Relaxed structures: Fm-3m Na2S(111) on I-42d CuGaSe2(110)

7 cells of Na2S(111) on 3 of CuGaSe2(110), with [1-21] along [1-10]; the film is strained by +3.3% and −0.2% in the plane and −0.8% along its normal. The learned potential PET-MAD placed the film on the substrate, for up to three pairs of terminations. DFT then relaxed up to 6 Å on each side of the interface, with the rest of the substrate held and the rest of the film rigid, and the same atoms of each slab alone.

The interface (36 Cu, 36 Ga, 70 Na, 35 S and 72 Se atoms), relaxed in r2SCAN+rVV10:
249
Lattice="4.6083 6.4309 0 -15.7654 6.4309 0 0 0 56" pbc="T T F"
Se -3.401 2.473 7.453
Se -12.375 8.904 7.453
Se -5.584 8.904 7.453
Se -7.937 5.7 7.795
Se -1.146 5.7 7.795
Se -10.12 12.131 7.795
Cu -8.285 3.41 8.399
Cu -1.493 3.41 8.399
Ga -12.689 6.819 8.373
Ga -5.898 6.819 8.373
Ga 0.893 6.818 8.373
Cu -10.468 9.84 8.399
Cu -4.291 3.028 9.595
Cu -13.265 9.459 9.595
Cu -6.474 9.459 9.595
Se 0.098 2.422 9.808
Se -11.276 5.522 9.803
Se -4.485 5.522 9.803
Se 2.306 5.522 9.803
Ga -9.042 6.434 9.793
Ga -2.25 6.434 9.793
Ga 4.541 6.434 9.793
Se -8.877 8.853 9.808
Se -2.086 8.853 9.808
Se -3.354 2.401 11.739
Cu -12.377 6.423 11.748
Cu -5.586 6.423 11.748
Cu 1.205 6.423 11.748
Se -12.328 8.832 11.739
Se -5.537 8.832 11.739
Ga -7.858 3.226 11.763
Ga -1.067 3.226 11.763
Se -7.863 5.647 11.783
Se -1.071 5.647 11.783
Ga -10.041 9.657 11.763
Se -10.045 12.078 11.783
Cu 0 0 13.742
Ga -4.487 3.215 13.742
Ga 2.304 3.215 13.742
Se -11.239 5.639 13.726
Se -4.448 5.639 13.726
Se 2.343 5.639 13.726
Cu -8.974 6.431 13.742
Cu -2.183 6.431 13.742
Ga -6.67 9.646 13.742
Se 0.021 2.399 13.757
Se -8.953 8.83 13.757
Se -2.161 8.83 13.757
Se -3.356 2.424 15.735
Cu -7.883 3.215 15.72
Cu -1.091 3.215 15.72
Se -7.861 5.615 15.704
Se -1.07 5.615 15.704
Ga -12.37 6.431 15.72
Ga -5.579 6.431 15.72
Ga 1.213 6.431 15.72
Se -12.331 8.855 15.735
Se -5.539 8.855 15.735
Cu -10.066 9.646 15.72
Se -10.044 12.045 15.704
Ga 0 0 17.698
Se 0.039 2.424 17.682
Cu -4.487 3.215 17.698
Cu 2.304 3.215 17.698
Se -11.257 5.615 17.713
Se -4.466 5.615 17.713
Se 2.326 5.615 17.713
Ga -8.974 6.431 17.698
Ga -2.183 6.431 17.698
Se -8.935 8.855 17.682
Se -2.144 8.855 17.682
Cu -6.67 9.646 17.698
Se -3.374 2.399 19.66
Ga -7.883 3.215 19.675
Ga -1.091 3.215 19.675
Se -7.843 5.639 19.691
Se -1.052 5.639 19.691
Cu -12.37 6.431 19.675
Cu -5.579 6.431 19.675
Cu 1.213 6.431 19.675
Se -12.348 8.83 19.66
Se -5.557 8.83 19.66
Ga -10.066 9.646 19.675
Se -10.026 12.07 19.691
Se -11.239 5.639 21.638
Se -4.448 5.639 21.638
Se 2.343 5.639 21.638
Cu 0 0 21.653
Se 0.021 2.399 21.669
Ga -4.487 3.215 21.653
Ga 2.304 3.215 21.653
Cu -8.974 6.431 21.653
Cu -2.183 6.431 21.653
Se -8.953 8.83 21.669
Se -2.161 8.83 21.669
Ga -6.67 9.646 21.653
Se -3.356 2.424 23.646
Cu -7.883 3.215 23.631
Cu -1.091 3.215 23.631
Se -7.861 5.615 23.616
Se -1.07 5.615 23.616
Ga -12.37 6.431 23.631
Ga -5.579 6.431 23.631
Ga 1.213 6.431 23.631
Se -12.331 8.855 23.646
Se -5.539 8.855 23.646
Cu -10.066 9.646 23.631
Se -10.044 12.045 23.616
Se -4.363 5.523 25.53
Se -2.066 8.846 25.539
Ga -0.023 0.039 25.59
Se -0.017 2.46 25.629
Se -11.258 5.632 25.616
Ga -8.978 6.429 25.567
Ga -2.121 6.428 25.626
Se -8.981 8.845 25.573
Cu -6.746 9.678 25.571
Cu 2.283 3.201 25.681
Se 2.306 5.63 25.674
Cu -4.384 3.107 25.785
Se -5.458 8.741 27.34
Se -7.687 5.641 27.438
Ga -7.812 3.228 27.499
Cu -5.355 6.338 27.469
Ga -10.226 9.601 27.518
Se -9.976 12.013 27.535
Se -1.008 5.681 27.646
Ga -1.185 3.238 27.662
Cu -12.265 6.31 27.717
Cu 1.339 6.508 27.727
Se -12.44 8.736 27.713
Se -3.481 2.491 27.941
Ga -6.951 9.944 28.672
Cu -2.794 6.548 28.887
Cu 4.132 6.482 28.9
Cu -9.166 6.646 28.917
Se 0.005 2.285 29.517
Se -8.946 8.907 29.486
Se -11.06 5.54 29.644
Se -2.373 8.853 29.583
Se 2.21 5.558 29.745
Se -4.871 5.919 29.705
Ga -13.48 9.612 29.817
Ga -4.841 3.574 29.961
Na -8.532 4.147 31.409
Na -11.122 11.575 31.65
Na 0.969 7.269 31.692
Na -3.317 6.004 31.992
Na -7.392 8.637 32.011
S -12.858 9.165 32.02
Na 0.003 3.163 32.102
Na -11.651 6.657 32.051
S -4.67 3.381 32.263
S -8.969 6.475 32.943
S -0.832 5.564 33.035
S -4.724 8.36 32.961
S -8.587 11.071 33.032
S -1.167 0.899 33.11
Na -6.298 6.165 33.625
Na -1.952 8.097 33.631
Na -10.039 8.922 33.723
Na -2.352 3.296 33.819
Na 1.845 5.257 33.784
Na -14.371 6.988 33.815
Na -10.492 4.299 33.905
Na -0.862 5.581 35.711
Na -8.91 6.46 35.681
Na -4.672 8.301 35.669
Na -8.538 11.061 35.739
Na -1.221 0.945 35.778
Na -5.049 3.716 35.807
Na -12.764 9.226 35.899
S -2.413 3.406 36.634
S 1.855 5.192 36.624
S -6.21 6.119 36.561
S -14.284 7.098 36.64
S -1.979 8.027 36.589
S -10.12 8.911 36.591
S -10.462 4.32 36.676
Na 0.301 3.083 37.537
Na -7.773 4.002 37.537
Na -3.545 5.839 37.537
Na -11.619 6.758 37.537
Na 0.682 7.676 37.537
Na -7.392 8.595 37.537
Na -11.238 11.351 37.537
Na -2.376 3.407 39.413
Na -10.449 4.325 39.413
Na 1.851 5.244 39.413
Na -6.222 6.163 39.413
Na -14.295 7.081 39.413
Na -1.995 8 39.413
Na -10.068 8.919 39.413
S 0.306 3.092 40.33
S -7.767 4.011 40.33
S -3.54 5.848 40.33
S -11.613 6.767 40.33
S 0.687 7.686 40.33
S -7.386 8.604 40.33
S -11.232 11.36 40.33
Na -1.236 0.939 41.245
Na -5.082 3.696 41.245
Na -0.854 5.533 41.245
Na -8.928 6.452 41.245
Na -4.7 8.289 41.245
Na -12.774 9.208 41.245
Na -8.547 11.045 41.245
Na 0.315 3.1 43.121
Na -7.758 4.019 43.121
Na -3.531 5.856 43.121
Na -11.604 6.775 43.121
Na 0.696 7.694 43.121
Na -7.377 8.613 43.121
Na -11.223 11.369 43.121
S -1.23 0.949 44.038
S -5.076 3.705 44.038
S -0.849 5.542 44.038
S -8.922 6.461 44.038
S -4.695 8.298 44.038
S -12.768 9.217 44.038
S -8.541 11.054 44.038
Na -2.39 3.396 44.95
Na -10.463 4.315 44.95
Na 1.837 5.234 44.95
Na -6.236 6.152 44.95
Na -14.31 7.071 44.95
Na -2.009 7.99 44.95
Na -10.082 8.908 44.95
Na -1.222 0.949 46.807
Na -5.068 3.706 46.807
Na -0.841 5.543 46.807
Na -8.914 6.462 46.807
Na -4.687 8.299 46.807
Na -12.76 9.218 46.807
Na -8.533 11.055 46.807
S -2.381 3.399 47.769
S -10.454 4.317 47.769
S 1.847 5.236 47.769
S -6.227 6.155 47.769
S -14.3 7.073 47.769
S -1.999 7.992 47.769
S -10.073 8.911 47.769
Na 0.306 3.089 48.59
Na -7.767 4.008 48.59
Na -3.54 5.845 48.59
Na -11.613 6.764 48.59
Na 0.687 7.683 48.59
Na -7.386 8.602 48.59
Na -11.232 11.358 48.59

The strained slab of Fm-3m Na2S(111) alone (70 Na and 35 S atoms), relaxed in r2SCAN+rVV10:
105
Lattice="4.6083 6.4309 0 -15.7654 6.4309 0 0 0 30.24" pbc="T T F"
Na 0.297 3.092 6.882
Na -7.773 4.012 6.874
Na -3.547 5.848 6.876
Na -11.62 6.767 6.873
Na 0.681 7.686 6.877
Na -7.396 8.605 6.878
Na -11.239 11.362 6.875
S -1.238 0.942 7.69
S -5.084 3.698 7.691
S -0.856 5.538 7.692
S -8.93 6.454 7.689
S -4.705 8.293 7.69
S -12.778 9.211 7.692
S -8.549 11.049 7.691
Na -2.394 3.385 8.64
Na -10.469 4.303 8.643
Na 1.831 5.224 8.644
Na -6.242 6.141 8.643
Na -14.314 7.059 8.646
Na -2.015 7.978 8.644
Na -10.088 8.899 8.643
Na -1.229 0.962 10.5
Na -5.072 3.716 10.496
Na -0.845 5.557 10.499
Na -8.92 6.473 10.495
Na -4.694 8.31 10.499
Na -12.762 9.231 10.498
Na -8.536 11.067 10.5
S -2.387 3.402 11.414
S -10.46 4.321 11.414
S 1.84 5.24 11.414
S -6.234 6.158 11.414
S -14.306 7.077 11.415
S -2.006 7.996 11.414
S -10.078 8.914 11.413
Na 0.297 3.085 12.314
Na -7.776 4.004 12.314
Na -3.549 5.842 12.314
Na -11.623 6.76 12.314
Na 0.678 7.679 12.314
Na -7.395 8.598 12.314
Na -11.241 11.354 12.314
Na -2.38 3.409 14.19
Na -10.453 4.328 14.19
Na 1.848 5.247 14.19
Na -6.226 6.165 14.19
Na -14.299 7.084 14.19
Na -1.998 8.003 14.19
Na -10.072 8.921 14.19
S 0.303 3.095 15.106
S -7.771 4.013 15.106
S -3.544 5.851 15.106
S -11.617 6.769 15.106
S 0.684 7.688 15.106
S -7.39 8.607 15.106
S -11.236 11.363 15.106
Na -1.239 0.942 16.022
Na -5.085 3.698 16.022
Na -0.858 5.535 16.022
Na -8.931 6.454 16.022
Na -4.704 8.291 16.022
Na -12.777 9.21 16.022
Na -8.55 11.047 16.022
Na 0.311 3.103 17.898
Na -7.762 4.022 17.898
Na -3.535 5.859 17.898
Na -11.608 6.778 17.898
Na 0.693 7.696 17.898
Na -7.381 8.615 17.898
Na -11.227 11.371 17.898
S -1.234 0.951 18.814
S -5.08 3.707 18.814
S -0.852 5.545 18.814
S -8.926 6.463 18.814
S -4.699 8.301 18.814
S -12.772 9.219 18.814
S -8.545 11.057 18.814
Na -2.394 3.399 19.727
Na -10.467 4.317 19.727
Na 1.833 5.236 19.727
Na -6.24 6.155 19.727
Na -14.313 7.074 19.727
Na -2.013 7.992 19.727
Na -10.086 8.911 19.727
Na -1.226 0.952 21.584
Na -5.072 3.708 21.584
Na -0.844 5.545 21.584
Na -8.918 6.464 21.584
Na -4.691 8.302 21.584
Na -12.764 9.22 21.584
Na -8.537 11.058 21.584
S -2.384 3.401 22.546
S -10.458 4.32 22.546
S 1.843 5.239 22.546
S -6.23 6.157 22.546
S -14.304 7.076 22.546
S -2.003 7.995 22.546
S -10.076 8.913 22.546
Na 0.302 3.092 23.367
Na -7.771 4.011 23.367
Na -3.544 5.848 23.367
Na -11.617 6.767 23.367
Na 0.683 7.685 23.367
Na -7.39 8.604 23.367
Na -11.236 11.36 23.367
